Relaxed structures: P-3m1 MgCl2(0001) on R-3m KTbS2(0001)

8 cells of MgCl2(0001) on 6 of KTbS2(0001), with [11-20] along [1-100]; the film is strained by −3.2% and −3.2% in the plane and +3.4% along its normal. The learned potential PET-MAD placed the film on the substrate, for up to three pairs of terminations. DFT then relaxed up to 6 Å on each side of the interface, with the rest of the substrate held and the rest of the film rigid, and the same atoms of each slab alone.

The interface (64 Cl, 18 K, 32 Mg, 36 S and 18 Tb atoms), relaxed in r2SCAN+rVV10:
168
Lattice="-6.0574 -3.4972 0 6.0574 -10.4917 0 0 0 57.6" pbc="T T F"
K 1.992 -10.509 6.537
K -0.027 -7.011 6.537
K -2.046 -3.514 6.537
S 0.006 -11.652 8.41
S -2.013 -8.155 8.41
S 2.008 -8.165 8.371
S -4.032 -4.658 8.41
S -0.011 -4.668 8.371
S -2.03 -1.171 8.371
Tb 4.054 -9.319 9.843
Tb 2.035 -5.822 9.843
Tb 0.015 -2.325 9.843
Tb -0.022 -9.338 9.893
Tb -2.041 -5.841 9.893
Tb -4.061 -2.344 9.893
S 2.035 -10.481 11.352
S 6.04 -10.5 11.354
S 0.015 -6.984 11.352
S 4.021 -7.003 11.354
S -2.004 -3.486 11.352
S 2.002 -3.506 11.354
K 0 -11.657 13.482
K -2.019 -8.16 13.482
K 2.019 -8.16 13.482
K -4.038 -4.663 13.482
K 0 -4.663 13.482
K -2.019 -1.166 13.482
S 0 -9.326 15.631
S 4.038 -9.326 15.631
S -2.019 -5.829 15.631
S 2.019 -5.829 15.631
S -4.038 -2.332 15.631
S 0 -2.332 15.631
Tb 2.019 -10.492 17.12
Tb 0 -6.995 17.12
Tb 4.038 -6.994 17.12
Tb -2.019 -3.497 17.12
Tb 2.019 -3.497 17.12
Tb 0 0 17.12
S 0 -11.657 18.61
S -2.019 -8.16 18.61
S 2.019 -8.16 18.61
S -4.038 -4.663 18.61
S 0 -4.663 18.61
S -2.019 -1.166 18.61
K 0 -9.326 20.759
K 4.038 -9.326 20.759
K -2.019 -5.829 20.759
K 2.019 -5.829 20.759
K -4.038 -2.332 20.759
K 0 -2.332 20.759
S 0.004 -13.984 22.886
S -2.011 -10.482 22.883
S 2.001 -10.496 22.891
S -4.029 -6.987 22.885
S -0.011 -6.997 22.89
S -2.035 -3.506 22.893
Tb -0.035 -11.666 24.39
Tb 4.052 -11.645 24.358
Tb -2.034 -8.166 24.392
Tb 2.039 -8.147 24.361
Tb -4.068 -4.683 24.39
Tb 0.018 -4.647 24.363
S 1.997 -12.827 25.848
S 2.034 -5.817 25.84
S -0.001 -9.321 25.88
S 4.032 -9.327 25.867
S -2.017 -5.83 25.88
S -0.009 -2.33 25.868
K 2.017 -10.529 27.644
K 0.076 -6.954 27.646
K -2.072 -3.477 27.63
Cl 1.999 -12.665 30.411
Cl -1.057 -10.887 30.427
Cl 4.992 -10.923 30.4
Cl -4.071 -5.662 30.446
Cl 1.959 -9.139 30.473
Cl -1.068 -7.415 30.524
Cl 1.95 -5.664 30.479
Cl -1.028 -3.953 30.506
Mg -0.057 -12.655 31.787
Mg -0.033 -2.147 31.843
Mg 3.001 -10.917 31.856
Mg -0.058 -9.183 31.904
Mg -3.103 -7.406 31.888
Mg 2.998 -7.396 31.867
Mg -3.078 -3.929 31.88
Mg -0.03 -5.683 31.957
Cl 0.973 -10.941 33.257
Cl -2.076 -9.162 33.306
Cl 4.008 -9.164 33.252
Cl 0.982 -7.44 33.317
Cl -2.079 -5.666 33.318
Cl -5.108 -3.891 33.251
Cl 0.957 -3.892 33.311
Cl -2.057 -2.167 33.268
Cl 1.965 -12.653 36.414
Cl -1.063 -10.905 36.414
Cl 4.994 -10.905 36.414
Cl 1.965 -9.156 36.414
Cl -1.063 -7.407 36.414
Cl -4.092 -5.659 36.414
Cl 1.965 -5.659 36.414
Cl -1.063 -3.91 36.414
Mg -0.054 -12.653 37.827
Mg 2.975 -10.905 37.827
Mg -0.054 -9.156 37.827
Mg -3.082 -7.407 37.827
Mg 2.975 -7.407 37.827
Mg -0.054 -5.659 37.827
Mg -3.082 -3.91 37.827
Mg -0.054 -2.161 37.827
Cl 0.956 -10.905 39.24
Cl -2.073 -9.156 39.24
Cl 3.985 -9.156 39.24
Cl 0.956 -7.407 39.24
Cl -2.073 -5.659 39.24
Cl -5.101 -3.91 39.24
Cl 0.956 -3.91 39.24
Cl -2.073 -2.161 39.24
Cl 1.965 -12.653 42.459
Cl -1.063 -10.905 42.459
Cl 4.994 -10.905 42.459
Cl 1.965 -9.156 42.459
Cl -1.063 -7.407 42.459
Cl -4.092 -5.659 42.459
Cl 1.965 -5.659 42.459
Cl -1.063 -3.91 42.459
Mg -0.054 -12.653 43.872
Mg 2.975 -10.905 43.872
Mg -0.054 -9.156 43.872
Mg -3.082 -7.407 43.872
Mg 2.975 -7.407 43.872
Mg -0.054 -5.659 43.872
Mg -3.082 -3.91 43.872
Mg -0.054 -2.161 43.872
Cl 0.956 -10.905 45.285
Cl -2.073 -9.156 45.285
Cl 3.985 -9.156 45.285
Cl 0.956 -7.407 45.285
Cl -2.073 -5.659 45.285
Cl -5.101 -3.91 45.285
Cl 0.956 -3.91 45.285
Cl -2.073 -2.161 45.285
Cl 1.959 -12.652 48.355
Cl -1.069 -10.904 48.355
Cl 4.988 -10.904 48.355
Cl 1.959 -9.155 48.355
Cl -1.069 -7.407 48.355
Cl -4.098 -5.658 48.355
Cl 1.959 -5.658 48.355
Cl -1.069 -3.909 48.355
Mg -0.059 -12.648 49.766
Mg 2.97 -10.9 49.766
Mg -0.059 -9.151 49.766
Mg -3.088 -7.402 49.766
Mg 2.97 -7.402 49.766
Mg -0.059 -5.654 49.766
Mg -3.088 -3.905 49.766
Mg -0.059 -2.157 49.766
Cl 0.951 -10.903 51.186
Cl -2.078 -9.154 51.186
Cl 3.98 -9.154 51.186
Cl 0.951 -7.406 51.186
Cl -2.078 -5.657 51.186
Cl -5.106 -3.908 51.186
Cl 0.951 -3.908 51.186
Cl -2.078 -2.16 51.186

The strained slab of P-3m1 MgCl2(0001) alone (64 Cl and 32 Mg atoms), relaxed in r2SCAN+rVV10:
96
Lattice="-6.0574 -3.4972 0 6.0574 -10.4917 0 0 0 34.56" pbc="T T F"
Cl 1.956 -12.639 6.927
Cl -1.071 -10.892 6.926
Cl 4.986 -10.893 6.928
Cl 1.957 -9.145 6.929
Cl -1.069 -7.394 6.929
Cl -4.103 -5.646 6.929
Cl 1.959 -5.646 6.928
Cl -1.072 -3.898 6.928
Mg -0.064 -12.638 8.344
Mg 2.966 -10.89 8.346
Mg -0.063 -9.142 8.347
Mg -3.09 -7.393 8.346
Mg 2.966 -7.393 8.345
Mg -0.061 -5.644 8.347
Mg -3.092 -3.895 8.346
Mg -0.063 -2.147 8.347
Cl 0.949 -10.892 9.754
Cl -2.081 -9.143 9.754
Cl 3.976 -9.14 9.755
Cl 0.95 -7.394 9.754
Cl -2.08 -5.644 9.753
Cl -5.11 -3.896 9.755
Cl 0.949 -3.896 9.754
Cl -2.081 -2.148 9.756
Cl 1.957 -12.638 12.861
Cl -1.071 -10.889 12.861
Cl 4.986 -10.889 12.861
Cl 1.957 -9.141 12.861
Cl -1.071 -7.392 12.861
Cl -4.1 -5.644 12.861
Cl 1.957 -5.644 12.861
Cl -1.071 -3.895 12.861
Mg -0.062 -12.638 14.274
Mg 2.967 -10.889 14.274
Mg -0.062 -9.141 14.274
Mg -3.091 -7.392 14.274
Mg 2.967 -7.392 14.274
Mg -0.062 -5.644 14.274
Mg -3.091 -3.895 14.274
Mg -0.062 -2.146 14.274
Cl 0.948 -10.889 15.687
Cl -2.081 -9.141 15.687
Cl 3.976 -9.141 15.687
Cl 0.948 -7.392 15.687
Cl -2.081 -5.644 15.687
Cl -5.11 -3.895 15.687
Cl 0.948 -3.895 15.687
Cl -2.081 -2.146 15.687
Cl 1.957 -12.638 18.907
Cl -1.071 -10.889 18.907
Cl 4.986 -10.889 18.907
Cl 1.957 -9.141 18.907
Cl -1.071 -7.392 18.907
Cl -4.1 -5.644 18.907
Cl 1.957 -5.644 18.907
Cl -1.071 -3.895 18.907
Mg -0.062 -12.638 20.32
Mg 2.967 -10.889 20.32
Mg -0.062 -9.141 20.32
Mg -3.091 -7.392 20.32
Mg 2.967 -7.392 20.32
Mg -0.062 -5.644 20.32
Mg -3.091 -3.895 20.32
Mg -0.062 -2.146 20.32
Cl 0.948 -10.889 21.733
Cl -2.081 -9.141 21.733
Cl 3.976 -9.141 21.733
Cl 0.948 -7.392 21.733
Cl -2.081 -5.644 21.733
Cl -5.11 -3.895 21.733
Cl 0.948 -3.895 21.733
Cl -2.081 -2.146 21.733
Cl 1.951 -12.637 24.803
Cl -1.077 -10.889 24.803
Cl 4.98 -10.889 24.803
Cl 1.951 -9.14 24.803
Cl -1.077 -7.392 24.803
Cl -4.106 -5.643 24.803
Cl 1.951 -5.643 24.803
Cl -1.077 -3.894 24.803
Mg -0.067 -12.633 26.214
Mg 2.961 -10.884 26.214
Mg -0.067 -9.136 26.214
Mg -3.096 -7.387 26.214
Mg 2.961 -7.387 26.214
Mg -0.067 -5.639 26.214
Mg -3.096 -3.89 26.214
Mg -0.067 -2.141 26.214
Cl 0.943 -10.888 27.633
Cl -2.086 -9.139 27.633
Cl 3.971 -9.139 27.633
Cl 0.943 -7.39 27.633
Cl -2.086 -5.642 27.633
Cl -5.114 -3.893 27.633
Cl 0.943 -3.893 27.633
Cl -2.086 -2.145 27.633
